Relaxed surfaces of RhCu3H (P3m1)

Miller indices refer to the conventional cell with roughly a = 5.2 Å, c = 10.6 Å. A slab's termination, or an adsorbate's site, needn't be the most stable one. Unless it was free, the lattice is the bulk crystal's, which may come from another functional.

A (0001) slab (15 Cu, 5 H and 5 Rh atoms), relaxed in RPBE with the first 14 atoms held:
25
Lattice="5.3959 0 0 -2.698 4.673 0 0 0 24.24" pbc="T T F"
Rh 0 0 6.08
Cu 2.698 0.006 6.121
Cu 1.355 2.333 6.121
Cu 4.041 2.333 6.121
Cu 1.297 0.749 8.181
Cu 4.099 0.749 8.181
Cu 0 3.115 8.169
Cu 2.698 3.176 8.181
H 2.698 1.558 9.387
Cu 0 0 10.387
Rh 2.698 0 10.365
Rh -1.349 2.337 10.365
Rh 1.349 2.337 10.365
H 0 3.115 11.306
Cu 0 1.503 12.551
Cu 2.698 1.558 12.585
Cu -1.396 3.922 12.551
Cu 1.396 3.922 12.551
Cu 1.349 0.779 14.673
Cu 4.047 0.779 14.673
Rh 0 3.115 14.656
Cu 2.698 3.115 14.673
H 0 1.686 15.578
H -1.238 3.83 15.578
H 1.238 3.83 15.578

A (0001) slab with C added as an adsorbate (1 C, 15 Cu, 5 H and 5 Rh atoms), relaxed in RPBE with the first 17 atoms held:
26
Lattice="5.3959 0 0 -2.698 4.673 0 0 0 24.24" pbc="T T F"
H 0 1.689 6.142
H -1.235 3.828 6.142
H 1.235 3.828 6.142
Cu 1.353 0.781 7.065
Cu 4.043 0.781 7.065
Rh 0 3.115 7.059
Cu 2.698 3.11 7.065
Cu 0 1.524 9.165
Cu 2.698 1.558 9.197
Cu -1.378 3.911 9.165
Cu 1.378 3.911 9.165
H 0 3.115 10.434
Cu 0 0 11.353
Rh 2.698 0 11.375
Rh -1.349 2.337 11.375
Rh 1.349 2.337 11.375
H 2.698 1.558 12.353
Cu 2.698 3.193 13.535
Cu 1.315 0.773 13.561
Cu 4.082 0.773 13.561
Cu 0 3.099 13.617
Cu 2.698 0.095 15.604
Rh 0 0.103 15.699
Cu -1.319 2.378 15.754
Cu 1.319 2.378 15.754
C 2.698 3.336 16.72

A (0001) slab with C added as an adsorbate (1 C, 15 Cu, 5 H and 5 Rh atoms), relaxed in RPBE with the first 17 atoms held:
26
Lattice="5.3959 0 0 -2.698 4.673 0 0 0 24.24" pbc="T T F"
H 0 1.689 6.142
H -1.235 3.828 6.142
H 1.235 3.828 6.142
Cu 1.353 0.781 7.065
Cu 4.043 0.781 7.065
Rh 0 3.115 7.059
Cu 2.698 3.11 7.065
Cu 0 1.524 9.165
Cu 2.698 1.558 9.197
Cu -1.378 3.911 9.165
Cu 1.378 3.911 9.165
H 0 3.115 10.434
Cu 0 0 11.353
Rh 2.698 0 11.375
Rh -1.349 2.337 11.375
Rh 1.349 2.337 11.375
H 2.698 1.558 12.353
Cu 4.12 0.759 13.547
Cu 2.717 3.188 13.547
Cu 1.36 0.785 13.595
Cu 0.02 3.127 13.582
Cu 4.014 2.317 15.591
Rh 2.618 4.627 15.721
Cu 1.265 2.249 15.769
Cu -0.118 4.644 15.769
C 1.389 3.918 16.767
